Relaxed surfaces of GaSbTiO6 (P-421m)

Miller indices refer to the conventional cell with roughly a = 4.6 Å, c = 9.0 Å. A slab's termination, or an adsorbate's site, needn't be the most stable one. Unless it was free, the lattice is the bulk crystal's, which may come from another functional.

A (110) slab (8 Ga, 48 O, 8 Sb and 8 Ti atoms), relaxed in r2SCAN:
72
Lattice="6.5111 0 0 0 9.1069 0 0 0 27.0468" pbc="T T F"
O 1.628 0.767 7.219
O 1.628 3.756 7.345
O 1.628 6.848 7.325
Ti 1.628 2.112 8.291
Sb 1.628 5.329 8.448
Ga 1.628 8.384 8.438
O 3.663 2.255 8.497
O 6.104 2.255 8.497
O 3.686 5.291 8.458
O 6.081 5.291 8.458
O 3.655 8.337 8.547
O 6.112 8.337 8.547
Sb 4.883 3.745 8.762
Ti 4.883 7.013 8.814
Ga 4.883 0.731 8.858
O 1.628 0.767 9.772
O 1.628 3.857 9.858
O 1.628 6.734 9.902
O 4.883 6.801 10.638
O 4.883 0.785 10.712
O 4.883 3.828 10.684
Ga 1.628 0.758 11.662
Sb 1.628 3.773 11.798
Ti 1.628 7.057 11.762
O 0.326 8.338 11.846
O 2.93 8.338 11.846
O 0.336 2.299 11.86
O 2.92 2.299 11.86
O 0.351 5.312 11.925
O 2.905 5.312 11.925
Ti 4.883 2.064 12.047
Sb 4.883 5.345 12.003
Ga 4.883 8.385 12.027
O 4.883 3.785 13.216
O 4.883 6.846 13.218
O 4.883 0.783 13.292
O 1.628 0.783 13.755
O 1.628 3.785 13.831
O 1.628 6.846 13.829
Ti 1.628 2.064 15
Sb 1.628 5.345 15.044
Ga 1.628 8.385 15.02
O 3.606 5.312 15.121
O 6.16 5.312 15.121
O 3.591 2.299 15.187
O 6.176 2.299 15.187
Sb 4.883 3.773 15.249
O 3.582 8.338 15.201
O 6.185 8.338 15.201
Ti 4.883 7.057 15.284
Ga 4.883 0.758 15.385
O 1.628 0.785 16.334
O 1.628 3.828 16.363
O 1.628 6.801 16.409
O 4.883 6.734 17.144
O 4.883 3.857 17.188
O 4.883 0.767 17.275
Ga 1.628 0.731 18.189
Ti 1.628 7.013 18.233
Sb 1.628 3.745 18.285
O 0.399 8.337 18.499
O 2.856 8.337 18.499
O 0.407 2.255 18.55
O 2.849 2.255 18.55
O 0.431 5.291 18.589
O 2.825 5.291 18.589
Sb 4.883 5.329 18.599
Ga 4.883 8.384 18.608
Ti 4.883 2.112 18.756
O 4.883 3.756 19.701
O 4.883 6.848 19.722
O 4.883 0.767 19.828

A (100) slab (6 Ga, 36 O, 6 Sb and 6 Ti atoms), relaxed in r2SCAN:
54
Lattice="4.604 0 0 0 9.1069 0 0 0 28.0345" pbc="T T F"
O 2.917 2.234 7.255
O 2.909 5.301 7.283
O 3.096 8.312 7.294
Ti 2.508 6.96 8.195
Ga 2.413 0.712 8.312
Sb 2.351 3.743 8.277
O 1.332 8.35 9.01
O 1.276 2.317 9.136
O 1.255 5.253 9.056
O 3.695 0.774 9.702
O 3.655 3.79 9.731
O 3.7 6.811 9.653
Ga 0.112 8.355 10.491
Ti 0.036 2.053 10.597
Sb 0.023 5.324 10.57
O 0.968 6.812 11.417
O 0.985 0.763 11.456
O 0.93 3.793 11.458
O 3.286 8.322 11.94
O 3.253 2.292 11.994
O 3.237 5.306 11.987
Ti 2.36 7.065 12.838
Ga 2.354 0.748 12.874
Sb 2.33 3.764 12.882
O 1.429 5.307 13.739
O 1.421 2.283 13.776
O 1.429 8.337 13.759
O 3.731 0.77 14.276
O 3.731 3.8 14.295
O 3.723 6.824 14.258
Ti 0.058 2.042 15.197
Sb 0.028 5.343 15.152
Ga 0.052 8.359 15.16
O 0.935 3.801 16.047
O 0.951 6.814 16.041
O 0.984 0.785 16.094
O 3.27 2.295 16.618
O 3.232 5.313 16.577
O 3.287 8.344 16.579
Ti 2.338 7.054 17.437
Ga 2.414 0.752 17.544
Sb 2.325 3.782 17.465
O 1.353 5.317 18.303
O 1.393 8.333 18.333
O 1.398 2.296 18.382
O 3.578 6.79 18.899
O 3.634 0.757 19.025
O 3.557 3.854 18.979
Ga 0.111 8.395 19.722
Ti 0.206 2.147 19.839
Sb 0.049 5.364 19.757
O 0.794 0.795 20.74
O 0.607 3.806 20.752
O 0.615 6.873 20.78

A (001) slab (4 Ga, 24 O, 4 Sb and 4 Ti atoms), relaxed in r2SCAN:
36
Lattice="4.604 0 0 0 4.604 0 0 0 31.405" pbc="T T F"
O 3.309 1.007 7.318
O 1.295 3.597 7.318
Ga 0 2.302 7.583
Ti 2.302 0 8.455
O 0.938 1.364 8.935
O 3.666 3.24 8.935
O 3.201 0.899 10.374
Sb 0 2.302 10.42
O 1.403 3.705 10.374
Sb 2.302 0 11.904
O 0.896 1.406 11.922
O 3.708 3.198 11.922
O 3.209 0.907 13.396
O 1.395 3.697 13.396
Ti 0 2.302 13.667
Ga 2.302 0 14.928
O 0.913 1.389 14.94
O 3.691 3.215 14.94
O 3.215 0.913 16.465
Ga 0 2.302 16.477
O 1.389 3.691 16.465
Ti 2.302 0 17.738
O 0.907 1.395 18.009
O 3.697 3.209 18.009
O 3.198 0.896 19.483
Sb 0 2.302 19.501
O 1.406 3.708 19.483
Sb 2.302 0 20.985
O 0.899 1.403 21.031
O 3.705 3.201 21.031
O 3.24 0.938 22.47
O 1.364 3.666 22.47
Ti 0 2.302 22.95
Ga 2.302 0 23.822
O 1.007 1.295 24.087
O 3.597 3.309 24.087
